Relaxed structures: P-6m2 NbN(10-10) on Pm-3m SrTl(110)

8 cells of NbN(10-10) on 3 of SrTl(110), with [0001] along [1-10]; the film is strained by +2.6% and −0.7% in the plane and −0.5% along its normal. The learned potential PET-MAD placed the film on the substrate, for up to three pairs of terminations. DFT then relaxed up to 6 Å on each side of the interface, with the rest of the substrate held and the rest of the film rigid, and the same atoms of each slab alone.

The interface (40 N, 40 Nb, 15 Sr and 15 Tl atoms), relaxed in r2SCAN+rVV10:
110
Lattice="0 5.7036 0 -12.0991 0 0 0 0 38.4" pbc="T T F"
Sr -8.068 0.01 6.865
Sr -4.035 0.01 6.865
Sr -0.002 0.01 6.865
Tl -10.085 2.868 7.076
Tl -6.052 2.868 7.076
Tl -2.019 2.868 7.076
Tl -10.08 0.003 9.687
Tl -6.047 0.003 9.687
Tl -2.014 0.003 9.687
Sr -8.068 2.852 9.859
Sr -4.035 2.852 9.859
Sr -0.002 2.852 9.859
Sr -8.066 0 12.662
Sr -4.033 0 12.662
Sr 0 0 12.662
Tl -10.083 2.852 12.662
Tl -6.05 2.852 12.662
Tl -2.017 2.852 12.662
Tl -10.075 5.686 15.404
Tl -6.059 5.686 15.412
Tl -2.019 5.689 15.356
Sr -8.065 2.837 15.503
Sr -4.04 2.838 15.536
Sr -12.097 2.839 15.551
Tl -9.912 2.837 18.301
Tl -6.153 2.836 18.271
Sr -4.002 5.689 18.306
Sr -0.036 5.689 18.293
Tl -2.09 2.838 18.421
Sr -8.07 5.689 18.352
N -9.374 5.696 20.695
N -6.401 5.696 20.679
N -3.389 5.697 20.726
N -0.313 5.697 20.732
N -9.401 2.845 20.756
N -6.384 2.845 20.754
N -3.359 2.845 20.752
N -0.332 2.846 20.756
Nb -10.915 1.42 21.402
Nb -7.892 1.42 21.43
Nb -4.874 1.419 21.413
Nb -1.844 1.419 21.39
Nb -10.915 4.27 21.403
Nb -7.892 4.269 21.431
Nb -4.875 4.271 21.414
Nb -1.844 4.271 21.39
N -10.918 2.845 23.114
N -7.894 2.845 23.126
N -4.868 2.845 23.118
N -1.845 2.845 23.111
N -10.917 5.697 23.108
N -7.892 5.697 23.119
N -4.872 5.697 23.113
N -1.844 5.697 23.105
Nb -9.408 1.419 23.956
Nb -6.38 1.419 23.958
Nb -3.354 1.419 23.952
Nb -0.333 1.419 23.95
Nb -9.408 4.271 23.957
Nb -6.38 4.271 23.958
Nb -3.354 4.271 23.952
Nb -0.333 4.271 23.95
N -9.405 2.845 25.654
N -6.38 2.845 25.654
N -3.355 2.845 25.654
N -0.33 2.845 25.654
N -9.405 5.697 25.654
N -6.38 5.697 25.654
N -3.355 5.697 25.654
N -0.33 5.697 25.654
Nb -10.921 1.419 26.494
Nb -7.896 1.419 26.494
Nb -4.871 1.419 26.494
Nb -1.846 1.419 26.494
Nb -10.921 4.271 26.494
Nb -7.896 4.271 26.494
Nb -4.871 4.271 26.494
Nb -1.846 4.271 26.494
N -10.922 2.845 28.195
N -7.898 2.845 28.195
N -4.873 2.845 28.195
N -1.848 2.845 28.195
N -10.922 5.697 28.195
N -7.898 5.697 28.195
N -4.873 5.697 28.195
N -1.848 5.697 28.195
Nb -9.41 1.42 29.043
Nb -6.385 1.42 29.043
Nb -3.361 1.42 29.043
Nb -0.336 1.42 29.043
Nb -9.41 4.271 29.043
Nb -6.385 4.271 29.043
Nb -3.361 4.271 29.043
Nb -0.336 4.271 29.043
N -9.409 2.845 30.736
N -6.385 2.845 30.736
N -3.36 2.845 30.736
N -0.335 2.845 30.736
N -9.409 5.697 30.736
N -6.385 5.697 30.736
N -3.36 5.697 30.736
N -0.335 5.697 30.736
Nb -10.922 1.423 31.537
Nb -7.897 1.423 31.537
Nb -4.872 1.423 31.537
Nb -1.847 1.423 31.537
Nb -10.922 4.275 31.537
Nb -7.897 4.275 31.537
Nb -4.872 4.275 31.537
Nb -1.847 4.275 31.537

The strained slab of P-6m2 NbN(10-10) alone (40 N and 40 Nb atoms), relaxed in r2SCAN+rVV10:
80
Lattice="0 5.7036 0 -12.0991 0 0 0 0 24" pbc="T T F"
N -9.406 2.845 6.654
N -6.381 2.845 6.654
N -3.356 2.845 6.654
N -0.332 2.845 6.654
N -9.406 5.697 6.654
N -6.381 5.697 6.654
N -3.356 5.697 6.654
N -0.332 5.697 6.654
Nb -10.918 1.419 7.23
Nb -7.894 1.419 7.23
Nb -4.869 1.419 7.23
Nb -1.844 1.419 7.23
Nb -10.918 4.271 7.23
Nb -7.894 4.271 7.23
Nb -4.869 4.271 7.23
Nb -1.844 4.271 7.23
N -10.918 2.845 8.989
N -7.893 2.845 8.989
N -4.869 2.845 8.989
N -1.844 2.845 8.989
N -10.918 5.697 8.989
N -7.893 5.697 8.989
N -4.869 5.697 8.989
N -1.844 5.697 8.989
Nb -9.405 1.419 9.816
Nb -6.381 1.419 9.816
Nb -3.356 1.419 9.816
Nb -0.331 1.419 9.816
Nb -9.405 4.271 9.816
Nb -6.381 4.271 9.816
Nb -3.356 4.271 9.816
Nb -0.331 4.271 9.816
N -9.404 2.845 11.518
N -6.38 2.845 11.518
N -3.355 2.845 11.518
N -0.33 2.845 11.518
N -9.404 5.697 11.518
N -6.38 5.697 11.518
N -3.355 5.697 11.518
N -0.33 5.697 11.518
Nb -10.92 1.419 12.358
Nb -7.896 1.419 12.358
Nb -4.871 1.419 12.358
Nb -1.846 1.419 12.358
Nb -10.92 4.271 12.358
Nb -7.896 4.271 12.358
Nb -4.871 4.271 12.358
Nb -1.846 4.271 12.358
N -10.922 2.845 14.059
N -7.897 2.845 14.059
N -4.873 2.845 14.059
N -1.848 2.845 14.059
N -10.922 5.697 14.059
N -7.897 5.697 14.059
N -4.873 5.697 14.059
N -1.848 5.697 14.059
Nb -9.41 1.419 14.907
Nb -6.385 1.419 14.907
Nb -3.36 1.419 14.907
Nb -0.336 1.419 14.907
Nb -9.41 4.271 14.907
Nb -6.385 4.271 14.907
Nb -3.36 4.271 14.907
Nb -0.336 4.271 14.907
N -9.409 2.845 16.6
N -6.384 2.845 16.6
N -3.36 2.845 16.6
N -0.335 2.845 16.6
N -9.409 5.696 16.6
N -6.384 5.696 16.6
N -3.36 5.696 16.6
N -0.335 5.696 16.6
Nb -10.921 1.423 17.401
Nb -7.897 1.423 17.401
Nb -4.872 1.423 17.401
Nb -1.847 1.423 17.401
Nb -10.921 4.275 17.401
Nb -7.897 4.275 17.401
Nb -4.872 4.275 17.401
Nb -1.847 4.275 17.401
